Relaxed structures from a DFT study of these cases:
- an O vacancy with added N near the interface of amorphous SiO2 on amorphous InGaZnO4 (model 2)
- an O vacancy near the interface of amorphous SiO2 on amorphous InGaZnO4 (model 2)

They can include metastable forms and reference structures, such as a clean host or a free molecule. Learned potentials proposed many of the starting structures, and made any amorphous part.

A periodic cell (Ga20In20NO149Si35Zn20, charge +2, net moment 1 μB), relaxed in r2SCAN:
245
Lattice="11 0 0 0 11 0 0 0 26.7144" pbc="T T T"
O 1.292 7.057 0.014
In 10.98 9.122 0.135
O 6.862 1.428 0.197
O 3.455 9.06 0.232
Zn 8.85 1.073 0.263
Zn 10.478 3.346 0.491
O 7.2 3.952 0.505
O 6.731 6.907 0.82
Zn 5.696 0.126 0.864
O 6.76 9.525 0.86
O 9.651 10.547 1.064
Ga 2.444 10.493 1.247
Zn 0.486 5.933 1.354
N 9.637 7.951 1.484
Zn 2.863 7.68 1.57
O 9.288 2.426 1.739
Zn 2.231 2.545 1.65
O 3.976 6.105 1.675
O 9.545 6.595 1.704
O 4.136 0.089 1.841
O 0.801 4.044 1.788
O 1.354 9.098 1.957
O 1.493 0.854 2.179
In 8.272 9.458 2.431
Zn 10.453 0.845 2.497
In 7.717 3.491 2.658
In 5.651 6.78 2.688
O 1.461 6.647 2.892
O 3.186 3.195 3.14
In 2.966 5.229 3.29
O 4.078 8.451 3.324
O 6.495 2.027 3.445
Ga 4.652 10.177 3.444
O 6.539 5.006 3.476
O 7.539 7.654 3.547
O 8.935 0.016 3.603
O 9.284 4.656 3.668
Ga 8.983 6.478 3.667
Ga 0.92 8.307 3.729
O 6.482 10.217 3.721
In 0.157 3.762 3.809
Zn 4.674 2.331 4.025
O 0.135 1.804 4.249
Zn 1.871 0.844 4.259
O 3.828 0.479 4.485
Ga 7.333 0.767 4.531
O 4.422 6.164 4.498
O 10.361 7.382 4.489
O 0.804 10.033 4.619
O 1.55 4.72 5.145
Zn 10.09 0.182 5.201
Ga 5.814 5.057 5.239
Zn 6.902 8.693 5.217
Ga 3.742 7.719 5.345
O 1.862 7.847 5.397
O 4.577 3.601 5.612
O 8.673 1.503 5.672
O 5.011 9.037 5.863
O 6.586 6.715 6.115
O 8.343 9.641 6.119
O 6.231 0.931 6.225
O 2.349 1.832 6.244
Ga 2.782 3.645 6.18
In 0.35 6.409 6.211
O 7.136 4.17 6.299
In 4.329 0.065 6.517
Ga 1.116 9.568 6.453
In 9.123 3.251 6.622
O 9.547 5.335 6.575
O 10.993 0.044 6.957
O 3.868 6.782 7.007
Zn 6.183 2.702 7.224
Ga 7.808 5.818 7.184
O 2.706 9.919 7.272
Zn 7.899 0.389 7.356
O 10.971 8.365 7.43
Ga 0.938 1.517 7.457
Zn 5.508 7.704 7.472
O 10.971 3.089 7.563
Ga 9.128 8.862 7.572
O 2.78 4.152 7.947
O 8.057 2.251 8.201
O 1.066 6.11 8.234
O 8.431 7.3 8.216
Ga 2.997 6.028 8.393
O 4.482 0.637 8.569
O 8.402 10.076 8.806
Zn 3.408 2.521 8.876
O 5.429 3.107 8.944
Zn 0.414 4.392 8.941
O 7.292 5.224 8.938
O 5.477 8.779 8.973
O 1.75 1.433 9.098
In 3.584 9.728 9.179
Ga 0.689 7.856 9.264
O 2.599 7.752 9.561
Ga 5.749 4.692 9.843
O 4.278 5.827 9.756
Ga 8.778 6.155 9.775
Ga 8.661 2.689 9.881
O 0.5 9.597 10.043
Zn 9.798 10.555 10.109
O 10.02 1.483 10.154
O 9.542 4.377 10.169
O 10.364 7.081 10.254
In 5.381 1.387 10.393
In 7.003 8.932 10.35
Ga 0.753 1.916 10.542
O 3.754 2.616 10.841
O 1.092 3.777 10.798
O 7.391 2.124 11.126
Ga 3.747 7.063 11.146
O 7.892 7.091 11.113
O 3.483 10.552 11.061
O 6.083 10.636 11.283
O 8.697 9.709 11.569
Ga 2.8 3.868 11.671
O 6.003 4.734 11.666
O 5.355 7.888 11.835
In 1.582 10.064 11.754
Zn 10.573 4.637 11.948
O 0.952 1.065 12.124
O 3.061 5.634 12.21
In 9.674 7.916 12.245
O 2.744 8.213 12.298
In 7.554 0.334 12.541
Zn 6.954 3.383 12.671
In 6.721 6.39 12.748
O 10.808 6.273 12.849
In 4.393 9.635 12.771
Zn 1.483 7.023 13.195
O 0.334 9.025 13.295
O 2.583 3.387 13.428
O 6.149 1.878 13.504
O 8.11 4.724 13.525
O 10.36 3.445 13.606
O 9.013 0.702 13.835
O 8.184 7.547 13.805
O 2.479 10.441 13.806
In 0.949 2.069 13.915
O 5.689 10.493 14.125
In 3.47 5.039 14.275
O 5.287 6.191 14.367
Si 1.164 9.819 14.487
Si 9.191 4.076 14.58
Si 5.616 0.993 14.765
O 0.193 0.039 14.98
O 2.185 6.47 15.088
Si 9.549 10.949 15.13
O 4.147 1.457 15.275
Si 8.183 8.073 15.339
O 8.99 9.459 15.303
O 8.314 2.987 15.402
O 4.043 8.208 15.589
Si 5.311 7.199 15.675
O 1.638 2.427 15.754
O 9.861 4.978 15.77
O 6.612 8.115 15.761
O 1.446 8.88 15.759
O 6.618 1.117 16.039
O 3.876 3.93 16.144
Si 2.543 7.741 16.056
Si 3.159 2.36 16.169
O 9.213 0.747 16.482
Si 8.011 1.82 16.472
O 8.87 7.203 16.493
O 5.096 6.174 16.914
Si 9.382 5.802 17.089
Si 4.643 4.707 17.41
O 2.58 7.511 17.639
O 3.152 1.926 17.714
O 5.897 3.833 17.842
O 8.2 5.039 17.893
O 7.997 2.387 17.977
O 10.517 6.136 18.193
O 0.734 0.748 18.461
Si 7.386 3.779 18.483
O 3.604 4.819 18.618
Si 2.007 1.738 18.834
Si 2.566 7.905 19.208
O 1.369 3.144 19.314
O 9.838 9.758 19.326
O 2.977 9.437 19.502
Si 10.838 0.028 19.619
Si 10.839 6.533 19.736
O 1.107 7.524 19.764
O 2.874 1.056 20.029
O 3.623 7.015 20.029
O 7.337 3.746 20.091
Si 3.776 5.423 20.12
O 9.908 1.111 20.418
O 0.126 5.144 20.547
O 9.684 7.404 20.494
Si 2.539 10.575 20.579
Si 1.248 3.979 20.691
O 5.25 5.194 20.657
Si 9.276 8.964 20.667
O 0.94 10.482 20.692
O 2.662 4.702 21.036
O 7.684 9.011 21.051
Si 6.496 4.426 21.287
Si 9.372 0.566 21.854
O 0.964 2.9 21.872
O 9.798 9.953 21.915
O 7.75 0.506 21.99
O 7.436 5.524 21.989
O 3.17 10.436 22.04
O 5.897 3.32 22.304
Si 7.222 9.978 22.296
O 5.633 9.835 22.41
O 10.006 1.508 23.004
Si 4.382 10.601 23.067
Si 0.421 2.263 23.234
Si 8.221 5.882 23.334
O 4.86 1.115 23.36
O 9.561 4.951 23.404
O 8.858 7.38 23.372
Si 5.285 2.642 23.609
O 7.804 9.674 23.806
O 1.351 1.204 24.071
O 3.914 3.341 24.202
O 0.394 3.463 24.329
O 0.86 6.016 24.377
Si 8.863 8.615 24.416
Si 10.703 4.893 24.511
O 3.896 9.958 24.475
O 7.292 5.604 24.606
O 6.41 2.803 24.785
O 3.118 7.397 24.877
O 10.276 9.132 24.928
Si 2.029 6.356 25.45
O 5.515 8.266 25.542
Si 3.945 8.68 25.454
Si 1.147 1.208 25.685
Si 3.407 3.488 25.721
O 8.137 8.021 25.816
O 2.705 4.927 25.925
O 10.062 4.937 26.062
O 10.689 1.706 26.195
O 2.312 2.331 26.28
O 1.481 10.761 26.339
Si 6.285 2.879 26.391
In 8.085 5.697 26.444
Si 6.712 8.236 26.591
O 4.689 3.159 26.709

A periodic cell (Ga20In20NO149Si35Zn20, charge +1, net moment 2 μB), relaxed in r2SCAN:
245
Lattice="11 0 0 0 11 0 0 0 26.7144" pbc="T T T"
O 1.301 6.975 0.04
In 0.08 9.135 0.065
Zn 8.947 1.053 0.236
O 6.943 1.316 0.162
O 3.558 9.069 0.187
Zn 10.62 3.371 0.541
O 7.19 3.829 0.57
O 6.715 6.836 0.729
O 6.826 9.424 0.922
Zn 5.855 0.067 1.042
O 9.731 10.488 1.036
Ga 2.546 10.555 1.153
Zn 2.754 7.621 1.317
N 9.862 7.907 1.548
Zn 0.093 6.155 1.607
O 9.43 2.357 1.725
Zn 2.256 2.624 1.672
O 3.995 6.238 1.714
O 1.443 9.177 1.802
O 4.203 0.046 1.862
O 0.854 4.16 1.886
O 9.157 5.498 1.937
O 1.573 0.895 2.116
In 8.394 9.318 2.431
Zn 10.525 0.778 2.483
In 5.763 6.68 2.605
In 7.902 3.438 2.667
O 1.435 6.79 2.904
O 3.361 3.348 2.996
In 2.912 5.333 3.298
O 6.546 2.052 3.395
O 7.451 7.679 3.477
Ga 4.547 10.227 3.537
O 6.845 5.117 3.605
O 8.91 10.955 3.556
Ga 8.654 6.101 3.73
Ga 1.51 8.532 3.654
O 3.463 8.741 3.675
O 6.379 10.225 3.715
In 0.174 3.694 3.831
Zn 4.735 2.426 3.975
O 0.174 1.709 4.227
Zn 1.903 0.841 4.253
O 9.228 4.164 4.314
O 4.497 6.319 4.425
O 3.84 0.639 4.491
Ga 7.293 0.74 4.501
O 9.996 6.935 4.604
O 0.871 10.037 4.584
O 1.594 4.709 5.083
Zn 10.058 0.16 5.172
Zn 6.889 8.69 5.17
Ga 5.795 5.174 5.302
O 4.571 3.713 5.524
O 1.764 7.806 5.52
Ga 3.694 7.778 5.451
O 8.626 1.442 5.65
O 5.014 9.083 5.9
Ga 2.799 3.665 6.147
O 6.624 6.774 6.148
O 8.312 9.646 6.089
O 6.179 0.995 6.225
In 0.195 6.409 6.189
O 2.392 1.846 6.278
In 9.072 3.324 6.407
O 7.069 4.256 6.377
Ga 1.073 9.528 6.448
In 4.276 0.15 6.529
O 10.996 0.037 6.905
O 3.932 6.753 7.018
O 9.537 5.327 7.161
O 2.686 9.909 7.238
Zn 7.888 0.456 7.318
Zn 6.196 2.731 7.278
Ga 7.734 5.844 7.324
Ga 0.908 1.538 7.409
O 10.937 3.091 7.382
Zn 5.534 7.786 7.487
O 10.868 8.38 7.451
Ga 9.04 8.888 7.574
O 2.833 4.171 7.896
O 8.065 2.33 8.127
O 1.053 6.13 8.193
O 8.204 7.447 8.35
Ga 2.959 6.015 8.367
O 4.411 0.66 8.584
Zn 0.036 4.514 8.728
O 8.371 10.172 8.78
Zn 3.346 2.553 8.868
O 5.407 3.097 8.988
O 5.412 8.803 9.024
O 1.677 1.473 9.078
O 7.183 5.283 9.054
Ga 0.651 7.863 9.239
In 3.521 9.753 9.169
O 2.564 7.783 9.539
Ga 8.596 2.73 9.825
O 4.177 5.808 9.791
Ga 8.711 6.202 9.812
Ga 5.649 4.68 9.91
O 0.497 9.62 10.028
Zn 9.816 10.602 10.042
O 9.965 1.538 10.142
O 9.482 4.413 10.16
O 10.32 7.104 10.235
In 7.017 8.965 10.3
In 5.272 1.372 10.43
Ga 0.694 2.011 10.512
O 3.693 2.682 10.837
O 1.033 3.844 10.796
O 7.346 2.169 11.098
Ga 3.699 7.106 11.129
O 3.481 10.626 11.053
O 7.872 7.143 11.174
O 6.082 10.647 11.299
O 8.715 9.756 11.521
Ga 2.724 3.94 11.652
O 5.905 4.762 11.738
In 1.562 10.138 11.742
O 5.306 7.895 11.847
Zn 10.567 4.69 11.918
O 0.909 1.127 12.092
O 2.985 5.705 12.226
In 9.65 7.965 12.252
O 2.706 8.287 12.268
In 7.608 0.406 12.454
Zn 6.918 3.41 12.667
In 4.392 9.668 12.747
O 10.776 6.32 12.844
In 6.682 6.432 12.768
Zn 1.464 7.064 13.162
O 0.305 9.077 13.293
O 2.571 3.436 13.417
O 6.172 1.858 13.477
O 8.075 4.755 13.524
O 10.335 3.483 13.596
O 8.995 0.732 13.836
O 8.159 7.591 13.829
O 2.445 10.504 13.793
In 0.937 2.115 13.891
O 5.622 10.49 14.169
In 3.459 5.086 14.258
O 5.272 6.231 14.402
Si 1.142 9.866 14.48
Si 9.168 4.113 14.568
Si 5.611 1.004 14.748
O 0.173 0.082 14.99
O 2.166 6.516 15.064
Si 9.53 10.99 15.134
O 4.151 1.536 15.225
O 8.971 9.502 15.328
O 8.296 3.034 15.412
Si 8.166 8.115 15.359
O 4.025 8.246 15.618
O 1.632 2.473 15.734
O 9.846 5.023 15.75
Si 5.295 7.242 15.706
O 6.6 8.151 15.803
O 1.436 8.927 15.753
O 6.6 1.156 16.037
Si 2.518 7.772 16.046
Si 3.158 2.409 16.134
O 3.865 3.984 16.148
O 9.196 0.795 16.484
Si 7.99 1.863 16.476
O 8.869 7.246 16.508
O 5.081 6.222 16.95
Si 9.392 5.84 17.079
Si 4.647 4.74 17.415
O 2.537 7.498 17.624
O 3.169 1.933 17.667
O 5.919 3.881 17.824
O 8.227 5.076 17.906
O 7.987 2.424 17.987
O 10.551 6.162 18.164
O 0.752 0.757 18.431
Si 7.395 3.826 18.492
O 3.645 4.809 18.654
Si 2.029 1.746 18.79
Si 2.576 7.896 19.191
O 1.404 3.159 19.267
O 9.882 9.746 19.297
O 2.979 9.436 19.451
Si 10.864 0.031 19.591
Si 10.857 6.523 19.719
O 1.138 7.498 19.791
O 2.907 1.06 19.974
O 3.661 7.027 20
O 7.34 3.826 20.101
Si 3.795 5.435 20.148
O 9.917 1.104 20.383
O 0.114 5.117 20.507
O 9.703 7.395 20.472
Si 2.572 10.583 20.53
Si 9.312 8.958 20.642
Si 1.258 3.973 20.655
O 0.974 10.505 20.667
O 5.24 5.207 20.763
O 2.644 4.733 21.031
O 7.724 9.003 21.028
Si 6.502 4.422 21.349
Si 9.399 0.558 21.827
O 0.989 2.859 21.801
O 9.84 9.949 21.881
O 7.78 0.489 21.973
O 3.235 10.436 21.97
O 7.409 5.47 22.153
O 5.927 3.238 22.289
Si 7.272 9.955 22.29
O 5.684 9.797 22.395
O 10.039 1.502 22.969
Si 4.42 10.558 23.032
Si 0.467 2.242 23.183
O 4.896 1.06 23.377
O 9.639 4.939 23.402
O 8.869 7.351 23.401
Si 8.276 5.835 23.454
Si 5.334 2.585 23.618
O 7.877 9.665 23.788
O 1.389 1.176 24.016
O 3.97 3.308 24.192
O 0.487 3.442 24.265
O 0.952 5.977 24.367
Si 8.917 8.597 24.428
O 3.886 9.87 24.389
Si 10.785 4.859 24.508
O 6.462 2.744 24.789
O 7.468 5.561 24.802
O 3.197 7.327 24.938
O 10.361 9.107 24.873
Si 4.029 8.646 25.419
Si 2.078 6.293 25.487
O 5.617 8.305 25.478
Si 1.189 1.216 25.634
Si 3.466 3.439 25.716
O 8.241 8.076 25.86
O 2.794 4.885 25.954
O 10.191 4.874 26.049
O 10.738 1.714 26.163
O 2.334 2.323 26.245
O 1.554 10.767 26.261
Si 6.331 2.773 26.403
Si 6.782 8.198 26.567
O 4.729 3.043 26.695
In 8.231 5.57 26.682

A periodic cell (Ga20In20NO149Si35Zn20, charge +4, net moment 1 μB), relaxed in r2SCAN:
245
Lattice="11 0 0 0 11 0 0 0 26.7144" pbc="T T T"
O 4.686 3.114 0.022
In 0.057 9.143 0.081
O 6.866 1.34 0.224
O 3.491 9.051 0.249
Zn 8.874 0.976 0.252
Zn 10.504 3.282 0.448
O 7.201 3.88 0.537
O 6.844 6.792 0.785
Zn 5.709 10.995 0.833
O 6.776 9.387 0.934
O 9.639 10.416 1.105
Ga 2.462 10.493 1.239
Zn 0.673 5.873 1.323
O 9.622 6.49 1.398
N 9.68 7.733 1.487
Zn 2.291 2.545 1.622
Zn 2.969 7.745 1.647
O 9.326 2.338 1.708
O 0.836 4.002 1.735
O 4.107 6.179 1.716
O 4.154 0.09 1.833
O 1.299 9.112 1.905
O 1.518 0.862 2.168
Zn 10.478 0.812 2.48
In 8.274 9.398 2.491
In 7.794 3.433 2.647
In 5.883 6.597 2.649
O 1.553 6.668 2.874
O 3.204 3.252 3.129
In 3.066 5.285 3.318
O 6.501 2.027 3.447
O 9.379 4.659 3.499
O 3.711 8.646 3.47
Ga 4.598 10.234 3.467
O 6.67 4.937 3.632
O 7.655 7.583 3.614
O 8.915 10.987 3.618
Ga 0.98 8.346 3.707
O 6.441 10.173 3.744
In 0.236 3.77 3.763
Zn 4.696 2.4 4.021
Zn 1.885 0.855 4.227
O 0.151 1.818 4.24
Ga 8.961 6.308 4.253
O 3.842 0.585 4.5
Ga 7.308 0.755 4.525
O 4.547 6.297 4.452
O 10.427 7.422 4.466
O 0.82 10.076 4.608
O 1.566 4.78 5.137
Zn 10.103 0.236 5.167
Zn 6.869 8.719 5.237
Ga 5.79 5.118 5.325
Ga 3.72 7.816 5.291
O 1.844 7.898 5.442
O 8.652 1.528 5.639
O 4.546 3.693 5.615
O 4.995 9.085 5.907
O 9.361 5.538 6.094
O 6.228 0.945 6.244
Ga 2.763 3.71 6.182
In 0.383 6.485 6.192
O 6.594 6.788 6.181
O 8.32 9.619 6.171
O 2.337 1.906 6.266
O 7.093 4.221 6.423
Ga 1.106 9.622 6.447
In 4.305 0.122 6.522
In 9.044 3.304 6.548
O 10.954 0.098 6.939
O 3.856 6.755 6.937
Zn 7.903 0.376 7.347
Zn 6.183 2.676 7.289
Ga 7.772 5.879 7.257
O 2.683 9.992 7.282
Ga 0.863 1.601 7.385
O 10.907 3.223 7.431
Zn 5.423 7.766 7.473
O 10.99 8.444 7.478
Ga 9.138 8.856 7.608
O 2.695 4.217 7.976
O 8.054 2.263 8.183
O 1.005 6.167 8.22
O 8.727 7.172 8.251
Ga 2.971 6.144 8.379
O 4.447 0.695 8.582
Zn 0.734 4.313 8.819
O 8.353 10.033 8.837
Zn 3.384 2.539 8.854
O 1.646 1.576 9.044
O 5.388 3.149 8.963
O 7.205 5.363 8.986
O 5.423 8.789 9.01
In 3.554 9.784 9.181
Ga 0.661 7.891 9.291
O 2.563 7.804 9.521
O 4.222 5.873 9.758
Ga 8.571 2.691 9.896
Ga 5.688 4.731 9.859
Ga 8.756 6.129 9.886
O 0.398 9.598 10.113
Zn 9.721 10.604 10.133
O 9.959 1.517 10.156
O 9.348 4.37 10.308
In 5.287 1.419 10.449
O 10.423 7.05 10.432
In 6.93 8.975 10.402
Ga 0.69 1.949 10.542
O 3.674 2.679 10.827
O 1.026 3.822 10.766
O 7.297 2.125 11.13
O 3.431 10.634 11.051
Ga 3.754 7.092 11.155
O 7.899 7.168 11.155
O 6.002 10.662 11.324
O 8.618 9.793 11.609
Ga 2.728 3.929 11.672
O 5.955 4.784 11.675
In 1.547 10.114 11.764
Zn 10.452 4.507 11.94
O 5.35 7.918 11.859
O 0.9 1.106 12.124
O 3.007 5.692 12.225
O 2.737 8.277 12.238
In 9.598 8.066 12.309
In 7.46 0.384 12.601
O 10.858 6.302 12.576
Zn 6.902 3.416 12.664
In 6.707 6.408 12.779
In 4.367 9.689 12.77
Zn 1.53 7.074 13.178
O 0.331 8.96 13.327
O 2.509 3.436 13.418
O 6.083 1.936 13.523
O 8.096 4.729 13.5
O 10.351 3.5 13.639
O 8.988 0.757 13.819
O 2.429 10.451 13.792
In 0.923 2.08 13.938
O 8.236 7.484 13.851
O 5.668 10.543 14.126
In 3.436 5.041 14.307
O 5.251 6.193 14.361
Si 1.133 9.825 14.51
Si 9.146 4.101 14.602
Si 5.567 1.04 14.789
O 0.149 0.049 14.946
O 2.126 6.518 15.043
Si 9.503 10.981 15.111
O 8.944 9.484 15.229
O 4.086 1.475 15.265
O 8.295 3.005 15.417
Si 8.167 8.087 15.368
O 4.007 8.21 15.575
O 9.801 5.069 15.739
Si 5.279 7.205 15.674
O 6.582 8.123 15.713
O 1.601 2.456 15.769
O 1.426 8.916 15.792
O 6.577 1.16 16.05
Si 2.511 7.757 16.07
Si 3.121 2.373 16.195
O 3.84 3.944 16.157
O 9.171 0.748 16.474
Si 7.982 1.837 16.491
O 8.846 7.272 16.559
O 5.068 6.184 16.909
Si 9.358 5.845 17.112
Si 4.634 4.713 17.422
O 2.561 7.495 17.639
O 3.143 1.905 17.72
O 5.903 3.84 17.801
O 8.187 5.058 17.895
O 8 2.402 17.987
O 10.524 6.139 18.185
O 0.738 0.722 18.468
Si 7.375 3.792 18.484
O 3.615 4.804 18.64
Si 2.005 1.714 18.852
Si 2.563 7.891 19.221
O 1.374 3.133 19.298
O 9.849 9.73 19.323
O 2.967 9.424 19.512
Si 10.841 0.004 19.628
Si 10.836 6.514 19.742
O 1.111 7.495 19.779
O 2.877 1.038 20.043
O 3.634 7.006 20.022
O 7.308 3.74 20.083
Si 3.769 5.414 20.145
O 9.9 1.085 20.414
O 0.103 5.113 20.533
O 9.676 7.379 20.491
Si 2.539 10.558 20.599
Si 1.238 3.96 20.678
O 5.229 5.176 20.711
Si 9.272 8.94 20.661
O 0.94 10.473 20.712
O 2.636 4.703 21.041
O 7.68 8.99 21.04
Si 6.506 4.429 21.298
Si 9.37 0.539 21.85
O 0.966 2.86 21.84
O 7.482 5.541 21.928
O 9.792 9.924 21.914
O 7.75 0.486 21.997
O 3.166 10.417 22.065
O 5.964 3.326 22.349
Si 7.221 9.956 22.285
O 5.633 9.824 22.405
O 10.021 1.466 23.004
Si 4.393 10.594 23.072
Si 0.442 2.212 23.201
Si 8.271 5.871 23.273
O 4.861 1.115 23.361
O 9.598 4.92 23.36
O 8.924 7.359 23.36
Si 5.316 2.63 23.623
O 7.802 9.635 23.797
O 1.381 1.158 24.042
O 3.952 3.354 24.214
O 0.434 3.408 24.303
O 0.896 5.967 24.355
Si 8.881 8.596 24.396
Si 10.741 4.837 24.464
O 7.304 5.581 24.522
O 3.955 9.948 24.502
O 6.425 2.752 24.826
O 3.138 7.393 24.875
O 10.285 9.143 24.926
Si 2.047 6.345 25.429
Si 3.978 8.658 25.462
Si 1.173 1.186 25.649
O 5.537 8.206 25.586
Si 3.425 3.482 25.723
O 8.178 7.989 25.797
O 10.085 4.838 26.006
O 2.732 4.93 25.961
O 10.698 1.619 26.182
O 2.313 2.325 26.259
In 8.109 5.557 26.337
O 1.531 10.748 26.319
Si 6.28 2.794 26.426
Si 6.768 8.147 26.587
O 1.284 7.071 26.688

A periodic cell (Ga20In20NO149Si35Zn20, charge +2, net moment 1 μB), relaxed in r2SCAN:
245
Lattice="11 0 0 0 11 0 0 0 26.7144" pbc="T T T"
O 1.33 7.04 0.021
In 10.996 9.104 0.145
O 6.897 1.439 0.188
O 3.469 9.051 0.242
Zn 8.874 1.033 0.256
Zn 10.501 3.314 0.476
O 7.212 3.971 0.522
Zn 5.755 0.155 0.92
O 6.734 6.931 0.861
O 6.788 9.534 0.912
O 9.678 10.519 1.084
Ga 2.47 10.487 1.236
Zn 0.44 5.928 1.344
O 9.523 6.541 1.508
Zn 2.863 7.652 1.545
N 9.657 7.89 1.46
Zn 2.253 2.537 1.631
O 9.307 2.396 1.726
O 4.016 6.107 1.684
O 4.161 0.083 1.849
O 0.839 4.033 1.763
O 1.384 9.1 1.966
O 1.517 0.849 2.169
Zn 10.459 0.817 2.476
In 8.327 9.339 2.467
In 7.722 3.473 2.63
In 5.698 6.734 2.72
O 1.456 6.64 2.871
O 3.18 3.187 3.151
In 2.955 5.224 3.248
O 6.482 1.997 3.409
O 4.079 8.441 3.369
Ga 4.643 10.173 3.446
O 9.308 4.632 3.558
O 6.542 4.953 3.55
O 8.92 10.963 3.6
O 7.582 7.562 3.691
Ga 0.925 8.32 3.703
O 6.469 10.174 3.75
In 0.171 3.751 3.761
Zn 4.675 2.329 4.023
Zn 1.872 0.852 4.234
O 0.125 1.798 4.222
Ga 8.926 6.329 4.204
O 3.823 0.481 4.496
Ga 7.323 0.738 4.495
O 4.392 6.138 4.501
O 10.391 7.425 4.491
O 0.796 10.062 4.615
O 1.524 4.74 5.133
Zn 10.088 0.213 5.164
Zn 6.86 8.709 5.237
Ga 5.748 5.04 5.273
Ga 3.733 7.729 5.302
O 1.867 7.889 5.376
O 8.646 1.524 5.617
O 4.551 3.577 5.649
O 4.983 9.039 5.908
O 9.352 5.527 6.117
O 6.222 0.924 6.228
O 2.284 1.874 6.225
Ga 2.745 3.672 6.171
In 0.388 6.457 6.173
O 6.49 6.71 6.168
O 8.309 9.641 6.151
O 7.084 4.176 6.359
Ga 1.095 9.625 6.444
In 4.319 0.063 6.521
In 9.041 3.3 6.523
O 10.942 0.096 6.947
O 3.796 6.785 6.988
Zn 6.147 2.665 7.246
Ga 7.726 5.843 7.208
Zn 7.906 0.385 7.333
O 2.674 9.961 7.286
Ga 0.85 1.605 7.405
O 10.977 8.416 7.435
O 10.883 3.216 7.462
Zn 5.408 7.724 7.495
Ga 9.126 8.859 7.576
O 2.711 4.176 7.954
O 8.058 2.259 8.166
O 0.991 6.129 8.206
O 8.543 7.23 8.184
Ga 2.946 6.054 8.393
O 4.441 0.669 8.574
O 8.38 10.049 8.821
Zn 3.375 2.537 8.86
Zn 0.443 4.385 8.935
O 1.66 1.545 9.049
O 5.402 3.127 8.955
O 7.268 5.256 8.963
O 5.436 8.792 9.002
In 3.543 9.753 9.185
Ga 0.657 7.896 9.261
O 2.558 7.755 9.549
O 4.248 5.849 9.749
Ga 8.783 6.171 9.799
Ga 8.632 2.71 9.854
Ga 5.717 4.712 9.85
O 0.492 9.642 10.042
Zn 9.774 10.571 10.111
O 9.985 1.504 10.154
O 9.527 4.394 10.157
O 10.358 7.122 10.285
In 5.341 1.408 10.406
In 6.971 8.958 10.373
Ga 0.715 1.942 10.549
O 3.703 2.627 10.832
O 1.065 3.807 10.804
O 7.363 2.152 11.108
Ga 3.73 7.081 11.148
O 7.875 7.116 11.114
O 3.458 10.58 11.065
O 6.059 10.664 11.295
O 8.677 9.735 11.583
Ga 2.776 3.892 11.674
O 5.97 4.757 11.673
O 5.336 7.909 11.843
In 1.559 10.087 11.767
Zn 10.555 4.662 11.952
O 0.934 1.092 12.126
O 3.044 5.656 12.214
In 9.657 7.942 12.263
O 2.724 8.236 12.288
In 7.544 0.368 12.539
Zn 6.941 3.406 12.662
In 6.704 6.41 12.754
In 4.374 9.659 12.779
O 10.788 6.293 12.863
Zn 1.468 7.04 13.197
O 0.321 9.043 13.307
O 2.564 3.411 13.43
O 6.142 1.898 13.497
O 8.098 4.746 13.513
O 10.343 3.466 13.605
O 9.01 0.733 13.829
O 8.165 7.566 13.812
O 2.463 10.459 13.81
In 0.93 2.094 13.922
O 5.675 10.515 14.129
In 3.457 5.057 14.285
O 5.274 6.21 14.373
Si 1.151 9.838 14.501
Si 9.175 4.102 14.578
Si 5.605 1.018 14.763
O 0.179 0.061 14.986
O 2.172 6.494 15.087
Si 9.533 10.978 15.128
O 4.133 1.487 15.254
Si 8.17 8.097 15.346
O 8.966 9.49 15.293
O 8.295 3.016 15.399
O 4.031 8.226 15.595
Si 5.3 7.216 15.685
O 1.628 2.453 15.757
O 9.846 5.008 15.762
O 6.601 8.13 15.773
O 1.437 8.901 15.772
O 6.602 1.151 16.041
Si 2.532 7.758 16.066
Si 3.151 2.378 16.167
O 3.867 3.948 16.153
O 9.197 0.777 16.478
Si 7.997 1.852 16.476
O 8.877 7.237 16.495
O 5.083 6.19 16.92
Si 9.379 5.83 17.088
Si 4.638 4.721 17.42
O 2.573 7.516 17.644
O 3.155 1.916 17.702
O 5.897 3.854 17.846
O 8.19 5.073 17.886
O 7.996 2.42 17.979
O 10.52 6.146 18.189
O 0.742 0.738 18.463
Si 7.386 3.812 18.49
O 3.609 4.824 18.634
Si 2.014 1.731 18.829
Si 2.567 7.903 19.218
O 1.383 3.144 19.296
O 9.86 9.74 19.33
O 2.976 9.436 19.507
Si 10.848 0.02 19.626
Si 10.841 6.524 19.74
O 1.111 7.513 19.775
O 2.889 1.054 20.019
O 3.628 7.016 20.035
O 7.35 3.793 20.097
Si 3.779 5.424 20.14
O 9.905 1.099 20.412
O 0.125 5.126 20.533
O 9.687 7.39 20.5
Si 2.552 10.579 20.584
Si 1.253 3.965 20.682
O 5.249 5.199 20.688
Si 9.286 8.952 20.673
O 0.953 10.494 20.705
O 2.658 4.7 21.042
O 7.695 9.001 21.053
Si 6.5 4.43 21.314
O 0.976 2.864 21.841
Si 9.378 0.555 21.853
O 9.81 9.944 21.914
O 7.757 0.495 21.99
O 3.192 10.446 22.039
O 7.418 5.509 22.067
O 5.904 3.285 22.289
Si 7.233 9.966 22.302
O 5.644 9.813 22.416
O 10.022 1.495 22.999
Si 4.399 10.587 23.076
Si 0.446 2.237 23.217
O 4.897 1.092 23.386
O 9.6 4.949 23.396
Si 8.247 5.865 23.39
O 8.862 7.372 23.403
Si 5.311 2.624 23.612
O 7.82 9.674 23.809
O 1.373 1.174 24.053
O 3.936 3.323 24.194
O 0.446 3.446 24.296
O 0.898 6.001 24.376
Si 8.87 8.615 24.437
Si 10.745 4.869 24.502
O 3.894 9.939 24.473
O 7.371 5.585 24.697
O 6.439 2.817 24.78
O 3.16 7.376 24.892
O 10.289 9.132 24.936
Si 2.06 6.338 25.455
Si 3.965 8.673 25.464
O 5.541 8.294 25.565
Si 1.169 1.183 25.668
Si 3.432 3.469 25.714
O 8.146 8.05 25.845
O 2.735 4.908 25.929
O 10.117 4.882 26.045
O 10.71 1.677 26.174
O 2.337 2.307 26.265
O 1.504 10.742 26.332
Si 6.317 2.894 26.387
In 8.175 5.736 26.534
Si 6.726 8.255 26.629
O 4.715 3.146 26.704
